Relaxed structures: Mo(110) on Si-ended Ti3SiC2(0001) (312 MAX structure)

The metal film is strained to fit the substrate, and the learned potential PET-MAD placed it. DFT then relaxed the substrate's upper half and the film's two nearest planes, with the rest of the film rigid.

The substrate's slab alone (20 C, 10 Si and 30 Ti atoms), relaxed in r2SCAN+rVV10:
60
Lattice="-4.5923 2.6514 0 -1.5308 -7.9541 0 0 0 35.5094" pbc="T T F"
Ti -4.591 -6.186 5.5
Ti -1.53 -6.186 5.5
Ti -3.06 -3.534 5.5
Ti -4.591 -0.883 5.5
Ti -1.53 -0.883 5.5
C -3.061 -7.069 6.531
C -4.591 -4.418 6.531
C -1.53 -4.418 6.531
C -3.061 -1.767 6.531
C -4.591 0.885 6.531
Ti -6.122 -5.302 7.865
Ti -3.061 -5.302 7.865
Ti -4.591 -2.651 7.865
Ti -1.53 -2.651 7.865
Ti -3.061 0.001 7.865
C -4.592 -6.186 9.128
C -1.53 -6.186 9.128
C -3.061 -3.534 9.128
C -4.592 -0.883 9.128
C -1.53 -0.883 9.128
Ti -4.592 -4.418 10.231
Ti -1.531 -4.418 10.231
Ti -3.061 -1.767 10.231
Ti -4.592 0.884 10.231
Ti -1.531 0.884 10.231
Si -3.061 -5.303 12.272
Si -4.592 -2.651 12.272
Si -1.531 -2.651 12.272
Si -3.061 0 12.272
Si 0 0 12.272
Ti -4.592 -4.419 14.303
Ti -1.53 -4.422 14.299
Ti -3.059 -1.769 14.299
Ti -4.591 0.882 14.297
Ti -1.529 0.883 14.3
C -4.592 -6.184 15.406
C -1.533 -6.186 15.409
C -3.063 -3.539 15.405
C -4.59 -0.887 15.403
C -1.527 -0.885 15.405
Ti -6.12 -5.298 16.682
Ti -3.066 -5.301 16.693
Ti -4.594 -2.654 16.686
Ti -1.532 -2.66 16.676
Ti -3.055 0.002 16.672
C -4.598 -4.416 17.994
C -1.54 -4.406 17.958
C -3.052 -1.793 17.968
C -4.564 0.881 17.955
C -1.554 0.895 17.978
Ti -4.557 -0.88 19.039
Ti -1.525 -0.881 19.023
Ti -1.537 -6.167 19.058
Ti -3.066 -3.551 19.096
Ti -3.103 1.753 19.1
Si -2.865 -0.212 21.04
Si -1.625 -4.349 21.201
Si -0.459 0.154 21.235
Si -0.474 -2.238 21.325
Si -4.788 -3.56 21.39

The substrate's slab alone (20 C, 10 Si and 30 Ti atoms), relaxed in r2SCAN+rVV10:
60
Lattice="-4.5923 2.6514 0 -1.5308 -7.9541 0 0 0 35.5094" pbc="T T F"
Ti -4.591 -6.186 5.5
Ti -1.53 -6.186 5.5
Ti -3.06 -3.534 5.5
Ti -4.591 -0.883 5.5
Ti -1.53 -0.883 5.5
C -3.061 -7.069 6.531
C -4.591 -4.418 6.531
C -1.53 -4.418 6.531
C -3.061 -1.767 6.531
C -4.591 0.885 6.531
Ti -6.122 -5.302 7.865
Ti -3.061 -5.302 7.865
Ti -4.591 -2.651 7.865
Ti -1.53 -2.651 7.865
Ti -3.061 0.001 7.865
C -4.592 -6.186 9.128
C -1.53 -6.186 9.128
C -3.061 -3.534 9.128
C -4.592 -0.883 9.128
C -1.53 -0.883 9.128
Ti -4.592 -4.418 10.231
Ti -1.531 -4.418 10.231
Ti -3.061 -1.767 10.231
Ti -4.592 0.884 10.231
Ti -1.531 0.884 10.231
Si -3.061 -5.303 12.272
Si -4.592 -2.651 12.272
Si -1.531 -2.651 12.272
Si -3.061 0 12.272
Si 0 0 12.272
Ti -4.592 -4.419 14.297
Ti -1.531 -4.419 14.297
Ti -3.062 -1.768 14.297
Ti -4.592 0.884 14.297
Ti -1.531 0.884 14.297
C -1.531 -6.186 15.407
C -3.062 -3.535 15.407
C -4.592 -0.884 15.407
C -1.531 -0.884 15.407
C -3.062 1.768 15.407
Ti -3.061 -5.303 16.686
Ti -4.592 -2.651 16.686
Ti -1.531 -2.651 16.686
Ti -3.061 0 16.686
Ti 0 0 16.686
C -4.592 -4.419 17.97
C -1.531 -4.419 17.97
C -3.062 -1.767 17.97
C -4.592 0.884 17.97
C -1.531 0.884 17.97
Ti -1.531 -6.186 19.074
Ti -3.062 -3.535 19.074
Ti -4.593 -0.884 19.074
Ti -1.531 -0.884 19.074
Ti -3.062 1.768 19.074
Si -3.063 -5.301 21.218
Si -4.594 -2.65 21.218
Si -1.532 -2.65 21.218
Si -3.063 0.002 21.218
Si -0.002 0.002 21.218

The strained film alone (24 Mo atoms), relaxed in r2SCAN+rVV10:
24
Lattice="-4.5923 2.6514 0 -1.5308 -7.9541 0 0 0 35.5094" pbc="T T F"
Mo -3.009 -6.185 23.451
Mo -5.305 -4.859 23.451
Mo -2.498 -3.533 23.451
Mo -4.795 -2.208 23.451
Mo -1.988 -0.882 23.451
Mo -4.284 0.444 23.451
Mo -1.603 -5.519 25.635
Mo -3.899 -4.194 25.635
Mo -1.093 -2.868 25.635
Mo -3.389 -1.542 25.635
Mo -0.582 -0.217 25.635
Mo -2.879 1.109 25.635
Mo -3.01 -6.183 27.912
Mo -5.306 -4.857 27.912
Mo -2.499 -3.531 27.912
Mo -4.795 -2.206 27.912
Mo -1.989 -0.88 27.912
Mo -4.285 0.446 27.912
Mo -1.606 -5.52 30.134
Mo -3.902 -4.194 30.134
Mo -1.096 -2.868 30.134
Mo -3.392 -1.543 30.134
Mo -0.586 -0.217 30.134
Mo -2.882 1.109 30.134
